Relaxed structures from a DFT study of one Xe atom in organosilicate glass (SiCOH) with one methyl group to three Si (modelled as Si30C10O55H30)

They can include metastable forms, forms that only their symmetry keeps from distorting, and reference structures, such as a clean host or a free molecule. Many lattices were held, and may come from another functional. Learned potentials proposed many of the starting structures, and made any amorphous part.

A cell of the film with one added Xe (10 C, 30 H, 55 O, 30 Si and 1 Xe atoms), relaxed in r2SCAN+rVV10:
126
Lattice="12.0068 0.1741 -0.2064 0.1736 11.9403 -0.0098 -0.2065 -0.0116 12.2432" pbc="T T T"
H 2.938 0.616 0.068
O 8.712 1.845 0.121
C 11.307 0.702 0.184
O 6.775 3.636 0.212
H 11.738 1.698 0.325
O 8.784 8.559 0.331
Si 3.159 5.039 0.4
O 9.083 11.145 0.394
Si 8.334 3.376 0.481
O 6.687 10.183 0.588
H 12.117 11.914 0.684
Si 9.576 0.633 0.776
Si 5.2 9.604 0.875
Si 8.225 9.92 1.003
O 3.619 6.336 1.23
Xe 1.121 8.757 1.222
O 2.522 3.975 1.444
O 5.42 8.163 1.606
O 8.673 3.703 2.014
O 4.484 10.584 1.971
H 1.705 0.982 2.173
O 4.422 2.345 2.207
Si 4.592 6.986 2.328
O 9.463 0.777 2.401
O 8.372 9.809 2.615
O 6.847 1.271 2.702
Si 2.981 3.01 2.659
O 5.642 5.879 2.87
C 1.707 1.725 2.976
H 0.702 2.151 3.044
H 10.996 9.305 3.237
Si 5.397 1.662 3.305
H 11.286 4.112 3.4
Si 8.289 1.07 3.468
H 12.096 10.678 3.462
Si 8.86 3.883 3.611
H 10.499 5.675 3.604
O 3.708 7.555 3.555
Si 4.74 10.764 3.562
O 4.606 0.388 3.912
H 1.919 1.206 3.917
C 10.495 4.634 3.948
O 3.292 3.851 4.044
C 11.425 9.984 3.977
O 6.159 10.113 4.004
Si 7.772 10.228 4.059
O 7.661 4.783 4.19
O 8.675 2.4 4.288
Si 6.376 5.718 4.306
O 3.543 10.066 4.384
H 10.611 10.573 4.408
O 8.274 11.73 4.434
O 5.579 2.672 4.556
O 6.89 7.156 4.793
Si 3.285 8.509 4.787
H 11.148 2.145 4.859
H 11.874 0.543 5.044
H 10.752 4.633 5.01
O 1.724 8.325 5.111
Si 4.487 3.721 5.151
O 8.309 9.275 5.242
O 5.283 5.117 5.357
C 11.267 1.304 5.542
Si 0.271 8.915 5.535
H 10.279 0.879 5.736
O 11.398 7.797 5.79
Si 7.699 7.943 5.941
O 4.187 8.153 6.067
O 8.938 7.098 6.534
O 3.934 3.206 6.571
O 0.449 9.962 6.773
Si 10.507 7.097 6.931
O 1.567 2.198 6.978
O 3.648 0.576 7.095
O 10.969 5.551 7.131
O 6.644 8.277 7.108
Si 0.082 1.618 7.302
Si 3.117 2.093 7.403
Si 5.059 8.535 7.382
O 4.94 10.141 7.663
O 11.293 2.986 7.875
Si 3.923 11.281 8.149
O 0.21 0.276 8.248
Si 0.859 10.663 8.165
O 10.691 7.936 8.303
O 2.463 10.598 8.343
Si 11.164 4.512 8.369
H 4.357 6.451 8.37
C 4.433 7.477 8.746
H 5.41 4.355 8.927
H 8.068 9.176 8.871
O 3.294 2.358 8.992
H 3.43 7.795 9.049
H 7.022 3.8 9.387
O 9.876 4.667 9.352
O 0.481 4.794 9.417
O 0.176 9.826 9.373
Si 11.515 8.581 9.543
H 5.071 7.463 9.632
O 4.412 11.917 9.56
C 6.152 4.372 9.731
H 6.476 5.406 9.884
C 7.793 9.281 9.923
H 6.753 8.961 10.025
Si 3.764 1.393 10.243
O 0.663 7.346 10.183
H 7.841 10.343 10.185
Si 0.559 5.803 10.695
O 8.802 6.71 10.693
O 10.464 8.794 10.744
H 4.643 9.592 10.707
Si 9.698 5.371 10.809
H 1.577 0.531 10.96
O 5.03 2.077 10.976
Si 8.92 8.31 10.993
Si 5.471 3.619 11.263
O 11.189 5.778 11.333
H 11.125 0.462 11.356
C 2.376 1.126 11.415
H 3.507 8.492 11.515
H 3.228 10.237 11.527
O 1.821 5.473 11.601
C 4.001 9.466 11.58
H 1.944 2.081 11.732
O 9.026 4.335 11.81
O 4.172 4.424 11.804

A cell of the film with one added Xe (10 C, 30 H, 55 O, 30 Si and 1 Xe atoms), relaxed in r2SCAN+rVV10:
126
Lattice="11.9281 0.253 0.5191 0.2599 12.0237 -0.0703 0.5195 -0.0606 11.5323" pbc="T T T"
Si 4.702 11.111 0.401
O 6.226 11.661 0.396
Si 11.971 2.396 0.51
C 0.63 9.769 0.475
O 1.038 1.053 0.624
H 11.848 10.768 0.62
H 12.13 9.028 0.825
O 3.474 0.193 1.101
H 6.97 4.476 1.07
O 8.538 7.337 1.127
Si 8.998 5.786 1.193
O 5.191 7.213 1.192
O 4.364 2.976 1.321
O 4.608 9.761 1.27
O 11.998 3.723 1.425
Si 8.195 8.827 1.608
Si 11.922 5.328 1.663
Si 2.08 0.633 1.783
C 7.692 4.688 1.866
O 10.4 5.729 2.026
Si 5.258 8.541 2.108
H 8.111 3.727 2.186
H 9.982 0.514 2.346
Si 0.994 9.997 2.265
O 0.936 5.495 2.369
O 6.809 8.843 2.455
O 9.373 9.441 2.503
O 1.711 11.444 2.563
O 2.406 1.89 2.745
H 7.154 5.129 2.71
Si 3.683 2.907 2.792
O 1.983 8.829 2.774
H 8.353 0.398 3.003
C 9.409 0.21 3.224
O 3.169 4.373 3.192
H 6.076 11.535 3.179
O 4.452 8.286 3.47
Si 9.982 10.48 3.597
Si 1.887 5.258 3.67
O 11.58 10.198 3.696
H 4.394 11.332 3.704
O 4.776 2.384 3.84
Si 2.895 8.225 3.971
C 5.406 11.577 4.044
H 9.702 0.852 4.064
O 2.453 6.683 4.183
H 7.58 1.729 4.681
H 0.55 3.482 4.73
H 5.723 10.797 4.747
Si 5.207 1.218 4.907
O 9.336 10.138 5.038
C 1.032 4.409 5.058
H 5.354 6.423 5.073
H 6.012 4.797 5.325
Xe 9.142 5.103 5.337
H 2.827 10.254 5.339
H 4.273 5.065 5.397
C 6.887 1.657 5.525
C 2.791 9.176 5.535
H 0.408 0.505 5.626
C 5.24 5.501 5.652
H 1.761 4.146 5.835
H 6.898 2.626 6.03
H 12.201 5.298 6.041
O 4.092 1.243 6.122
H 1.887 8.965 6.114
H 7.286 0.914 6.225
H 11.705 8.678 6.189
H 3.651 8.926 6.163
Si 9.694 9.987 6.609
C 0.463 0.572 6.719
H 10.381 7.647 6.744
C 10.875 8.611 6.899
H 0.902 1.537 6.98
H 1.4 11.81 7
O 10.251 11.389 7.194
O 8.26 9.706 7.319
Si 5.355 5.801 7.446
Si 3.96 1.322 7.716
O 9.795 1.953 7.709
O 6.809 6.443 7.838
O 4.181 6.819 7.948
H 11.282 8.617 7.915
Si 10.724 0.618 7.963
O 5.853 10.426 8.049
O 2.839 2.428 8.111
O 5.201 4.398 8.284
O 3.742 11.919 8.262
O 5.388 1.768 8.364
O 7.587 3.292 8.358
Si 7.307 9.944 8.571
Si 9.128 2.998 8.744
O 9.983 4.371 8.739
O 3.519 9.289 8.684
Si 6.065 3.154 8.867
Si 4.454 10.598 8.857
O 1.991 4.696 9.115
Si 3.519 7.726 9.112
O 9.038 6.773 9.233
Si 7.442 6.997 9.22
Si 2.32 3.154 9.449
O 1.981 7.287 9.366
O 7.104 8.563 9.385
O 11.624 6.294 9.538
O 10.765 0.403 9.599
O 7.924 11.023 9.614
Si 10.136 5.674 9.686
Si 1.154 5.946 9.722
O 0.97 2.438 9.991
O 9.139 2.359 10.235
O 4.756 10.765 10.424
O 6.014 3.176 10.49
O 6.716 6.249 10.468
O 4.379 7.554 10.477
O 3.398 2.999 10.65
Si 10.004 1.132 10.837
O 9.883 5.233 11.213
Si 8.117 11.098 11.222
O 0.994 5.779 11.324
Si 5.342 6.542 11.293
Si 4.724 3.555 11.396
H 2.06 9.781 11.401
O 4.562 5.154 11.511
O 9.292 12.141 11.551
O 8.521 9.648 11.795
O 11.021 1.682 11.963

A cell of the film with one added Xe (10 C, 30 H, 55 O, 30 Si and 1 Xe atoms), relaxed in r2SCAN+rVV10:
126
Lattice="11.9281 0.253 0.5191 0.2599 12.0237 -0.0703 0.5195 -0.0606 11.5323" pbc="T T T"
O 8.074 9.751 0.3
Si 4.687 11.101 0.403
O 6.216 11.634 0.421
C 0.609 9.742 0.487
O 1.044 1.057 0.593
H 11.819 10.734 0.633
H 12.118 8.997 0.842
O 3.461 0.174 1.123
H 6.998 4.429 1.1
O 8.504 7.315 1.091
Si 9.01 5.777 1.169
O 5.156 7.19 1.195
O 4.581 9.736 1.247
O 4.314 2.971 1.293
O 12.01 3.734 1.385
Si 11.941 5.341 1.619
Si 8.2 8.803 1.61
Si 2.058 0.629 1.774
C 7.749 4.643 1.867
O 10.423 5.753 1.984
H 8.206 3.688 2.15
Si 5.242 8.528 2.094
O 0.964 5.515 2.316
Si 0.98 9.986 2.273
H 9.851 0.408 2.366
O 6.795 8.837 2.422
O 9.38 9.326 2.559
O 1.665 11.452 2.553
O 2.376 1.888 2.737
H 7.239 5.055 2.742
Si 3.657 2.9 2.774
O 1.994 8.842 2.786
H 8.254 0.249 3.093
O 3.155 4.362 3.205
H 6.105 11.525 3.169
C 9.583 12.121 3.201
O 4.457 8.282 3.469
Si 1.871 5.263 3.645
Si 9.97 10.382 3.646
O 11.579 10.164 3.719
H 4.433 11.312 3.718
O 4.767 2.366 3.796
Si 2.902 8.22 3.977
C 5.447 11.573 4.043
H 9.627 0.761 4.09
O 2.449 6.679 4.177
H 7.569 1.831 4.63
H 0.45 3.516 4.632
H 5.778 10.807 4.753
Si 5.222 1.227 4.88
C 0.944 4.425 4.993
H 5.383 6.446 5.066
O 9.367 9.998 5.097
Xe 9.089 6.088 5.205
H 6.111 4.852 5.332
H 4.357 5.037 5.363
H 2.801 10.24 5.358
C 6.892 1.726 5.484
C 2.825 9.161 5.549
H 0.38 0.427 5.614
C 5.298 5.518 5.64
H 1.632 4.133 5.795
H 12.11 5.329 5.95
H 6.866 2.695 5.991
O 4.103 1.243 6.091
H 3.729 8.95 6.129
H 7.334 1.002 6.177
H 1.966 8.904 6.173
H 11.803 8.831 6.347
C 0.426 0.473 6.708
Si 9.698 10.004 6.681
H 0.94 1.395 6.989
H 1.294 11.655 6.986
C 11.029 8.816 7.122
H 10.648 7.796 7.194
O 10.079 11.505 7.156
Si 5.372 5.817 7.438
O 8.282 9.63 7.388
Si 3.956 1.327 7.683
O 9.838 2.041 7.692
Si 10.672 0.649 7.943
O 6.818 6.458 7.862
O 4.194 6.838 7.922
O 2.821 2.425 8.062
H 11.494 9.063 8.083
O 5.867 10.441 8.05
O 3.744 11.924 8.234
O 5.375 1.782 8.34
O 7.576 3.295 8.34
O 5.197 4.413 8.27
Si 7.301 9.935 8.606
Si 9.129 3.06 8.721
O 9.931 4.461 8.682
O 3.53 9.301 8.678
Si 4.46 10.614 8.847
Si 6.056 3.163 8.85
O 1.964 4.693 9.06
Si 3.525 7.734 9.09
O 9.027 6.849 9.279
Si 7.424 7.018 9.253
O 1.986 7.292 9.318
Si 2.3 3.154 9.4
O 7.044 8.573 9.442
O 11.616 6.329 9.512
O 10.707 0.417 9.577
O 7.923 11.017 9.639
Si 10.124 5.725 9.672
Si 1.153 5.957 9.676
O 0.957 2.433 9.954
O 9.168 2.433 10.217
O 4.749 10.797 10.416
O 5.997 3.178 10.474
O 6.704 6.236 10.482
O 4.368 7.548 10.463
O 3.382 2.999 10.597
Si 9.984 1.174 10.822
O 9.893 5.233 11.186
Si 8.12 11.115 11.246
O 1.013 5.786 11.278
Si 5.318 6.531 11.288
Si 4.696 3.551 11.366
H 2.037 9.761 11.409
Si 0.564 2.086 11.494
O 4.527 5.148 11.489
O 8.985 0.194 11.616
O 11.021 1.686 11.949

A cell of the film with one added Xe (10 C, 30 H, 55 O, 30 Si and 1 Xe atoms), relaxed in r2SCAN+rVV10:
126
Lattice="11.9281 0.253 0.5191 0.2599 12.0237 -0.0703 0.5195 -0.0606 11.5323" pbc="T T T"
C 1.13 9.241 0.042
Si 4.656 11.097 0.197
O 7.701 9.562 0.272
O 3.292 0.208 0.541
O 11.367 3.724 0.758
O 1.045 1.488 0.927
O 5.203 7.459 1.009
O 4.533 9.964 1.344
Si 11.918 5.129 1.35
O 3.982 3.122 1.534
Si 9.168 6.155 1.471
Si 2.104 0.493 1.613
O 8.887 7.731 1.702
Si 8.055 9.096 1.799
Si 1.014 9.691 1.811
O 1.129 4.539 1.899
H 6.905 5.371 1.992
O 10.676 5.889 2.046
O 1.658 11.172 2.033
H 8.082 4.049 2.08
Si 5.154 8.658 2.083
C 7.919 5.107 2.311
O 6.662 8.887 2.592
O 8.846 10.247 2.583
H 9.96 0.899 2.693
O 1.756 8.639 2.785
O 11.402 9.978 2.789
O 2.749 1.229 2.894
Si 3.613 2.597 3.023
O 2.677 6.215 3.11
Si 1.744 4.916 3.354
H 7.973 5.237 3.397
O 4.277 8.28 3.372
H 6.664 11.627 3.381
Si 10.124 10.649 3.504
C 10.029 0.45 3.688
Si 2.768 7.738 3.663
O 2.71 3.689 3.796
H 4.979 11.267 3.797
O 4.94 2.304 3.871
H 11.003 0.711 4.117
C 5.937 11.61 4.202
H 9.258 0.883 4.328
C 0.401 5.136 4.594
H 7.718 2.284 4.793
H 11.737 6.287 4.903
H 6.279 10.87 4.933
Si 5.507 1.262 5.013
O 9.946 9.96 4.969
H 11.651 4.53 5.07
H 5.132 6.062 5.058
H 5.958 4.516 5.272
Xe 2.108 11.022 5.306
H 4.208 4.604 5.47
C 2.424 7.673 5.468
C 7.103 1.949 5.635
H 0.785 5.202 5.617
C 5.145 5.14 5.651
H 1.366 7.848 5.68
H 0.32 1.634 5.821
H 2.675 6.675 5.838
H 3.011 8.39 6.041
O 4.392 1.211 6.23
H 7.673 1.202 6.197
H 6.971 2.808 6.3
Si 9.913 10.218 6.564
O 10.437 11.741 6.817
O 8.347 10.101 7.028
H 10.772 7.991 7.202
H 1.134 1.068 7.291
C 12.157 1.782 7.426
Si 5.358 5.558 7.414
H 12 9.257 7.42
C 10.935 9.026 7.515
O 6.857 6.145 7.679
Si 4.145 1.265 7.809
H 12.083 2.791 7.849
O 4.288 6.706 7.837
O 5.884 10.473 7.826
Si 10.624 0.893 7.893
O 9.458 2.044 7.889
O 3.043 2.395 8.157
Si 7.358 9.978 8.28
O 3.811 11.884 8.319
O 5.134 4.298 8.442
O 3.573 9.191 8.414
O 5.531 1.681 8.568
H 10.69 9.086 8.582
Si 4.516 10.482 8.706
O 7.14 8.484 8.831
O 7.534 3.463 8.867
O 1.709 4.494 8.91
Si 3.535 7.64 8.908
Si 7.419 6.915 8.984
Si 9.05 3.012 9.109
O 9.008 6.717 9.092
O 2.009 7.132 9.065
Si 5.997 3.123 9.159
O 10.014 4.301 9.193
O 10.654 0.286 9.426
Si 2.287 3.065 9.403
O 7.931 10.859 9.513
Si 1.131 5.869 9.552
O 11.549 6.376 9.565
Si 10.076 5.78 9.843
O 1.11 2.052 9.88
O 6.655 6.361 10.311
O 4.281 7.525 10.34
O 4.895 10.407 10.273
O 9.193 2.197 10.504
O 3.191 3.269 10.732
Si 10.034 0.846 10.818
O 5.783 3.099 10.761
H 1.167 9.942 10.95
Si 8.028 10.957 11.122
O 1.132 5.726 11.168
Si 5.32 6.635 11.198
H 2.692 9.083 11.262
O 9.733 5.749 11.412
H 1.153 8.225 11.39
O 9.323 11.829 11.485
Si 4.509 3.663 11.585
O 4.611 5.266 11.637
O 6.681 11.645 11.721
O 11.212 1.143 11.875
Si 12.429 2.193 11.9

A cell of the film with one added Xe (10 C, 30 H, 55 O, 30 Si and 1 Xe atoms), relaxed in r2SCAN+rVV10:
126
Lattice="11.9281 0.253 0.5191 0.2599 12.0237 -0.0703 0.5195 -0.0606 11.5323" pbc="T T T"
O 8.021 9.732 0.296
C 0.583 9.827 0.339
Si 4.693 11.142 0.39
O 6.222 11.673 0.372
H 11.793 10.845 0.543
O 1.062 1.104 0.575
H 12.071 9.095 0.666
O 3.49 0.25 1.085
H 7.163 4.146 1.066
O 8.443 7.308 1.104
Si 8.963 5.776 1.174
O 5.117 7.248 1.22
O 4.266 3.043 1.336
O 4.596 9.808 1.28
O 11.961 3.748 1.396
Si 11.894 5.356 1.625
Si 8.167 8.803 1.617
Si 2.075 0.655 1.747
C 7.711 4.631 1.881
O 10.377 5.768 1.988
Si 5.222 8.582 2.125
Si 1.003 9.985 2.123
O 0.912 5.531 2.323
H 9.778 0.416 2.439
H 8.188 3.845 2.475
H 6.989 5.15 2.519
O 6.78 8.858 2.46
O 9.369 9.321 2.54
O 1.702 11.43 2.467
O 2.023 8.807 2.558
O 2.362 1.885 2.759
Si 3.61 2.937 2.816
H 6.112 11.631 3.148
H 8.231 0.179 3.252
O 3.075 4.38 3.267
C 9.573 12.079 3.291
O 4.419 8.348 3.498
O 11.627 10.126 3.599
Si 10.019 10.33 3.638
Si 1.805 5.317 3.666
H 4.451 11.371 3.702
O 4.732 2.425 3.838
Si 2.825 8.285 3.874
C 5.461 11.642 4.029
O 2.393 6.748 4.144
H 9.643 0.696 4.188
H 7.549 1.925 4.646
H 0.399 3.601 4.724
H 5.812 10.862 4.715
Si 5.213 1.279 4.902
C 0.864 4.542 5.041
H 5.283 6.448 5.095
O 9.524 9.872 5.106
Xe 8.989 6.063 5.18
H 6.002 4.845 5.329
C 2.515 9.341 5.346
H 3.14 10.239 5.319
H 4.254 5.047 5.413
H 1.472 9.672 5.372
C 6.882 1.788 5.503
H 0.378 0.552 5.596
C 5.207 5.517 5.666
H 1.538 4.316 5.876
H 12.005 5.453 5.938
H 6.85 2.74 6.038
O 4.107 1.259 6.125
H 7.341 1.05 6.171
H 2.73 8.812 6.278
C 0.422 0.608 6.69
Si 9.724 9.981 6.705
H 11.901 8.855 6.884
H 0.869 1.567 6.963
H 1.351 11.839 6.97
O 10.162 11.487 7.113
H 10.575 7.736 7.207
O 8.232 9.729 7.308
C 10.924 8.759 7.364
Si 5.32 5.813 7.46
Si 3.941 1.347 7.715
O 9.766 2.02 7.694
Si 10.676 0.671 7.924
O 6.775 6.443 7.868
O 4.152 6.838 7.957
O 2.816 2.457 8.086
O 5.842 10.493 8.051
O 5.156 4.413 8.3
O 3.709 11.948 8.259
O 5.357 1.788 8.393
O 7.545 3.316 8.389
H 11.066 8.896 8.441
O 3.508 9.317 8.65
Si 7.285 9.972 8.565
Si 9.098 3.048 8.741
O 9.921 4.439 8.698
Si 4.433 10.632 8.849
Si 6.024 3.178 8.896
O 1.951 4.733 9.06
Si 3.49 7.761 9.106
Si 7.392 7.028 9.242
O 8.991 6.828 9.269
O 1.947 7.326 9.34
Si 2.283 3.196 9.413
O 7.042 8.594 9.374
O 11.582 6.332 9.523
O 10.72 0.423 9.556
O 7.943 11.017 9.615
Si 10.094 5.716 9.677
Si 1.121 5.981 9.685
O 0.931 2.482 9.955
O 9.153 2.409 10.232
O 4.723 10.781 10.422
O 5.961 3.215 10.52
O 6.667 6.298 10.499
O 4.333 7.607 10.483
O 3.348 3.054 10.627
Si 9.995 1.154 10.816
O 9.854 5.236 11.192
H 1.991 9.861 11.237
Si 8.122 11.106 11.225
O 0.977 5.798 11.285
Si 5.285 6.591 11.31
Si 4.658 3.607 11.402
O 4.496 5.206 11.508
O 9.02 0.148 11.609
O 11.027 1.668 11.946
Si 12.479 2.363 12.011
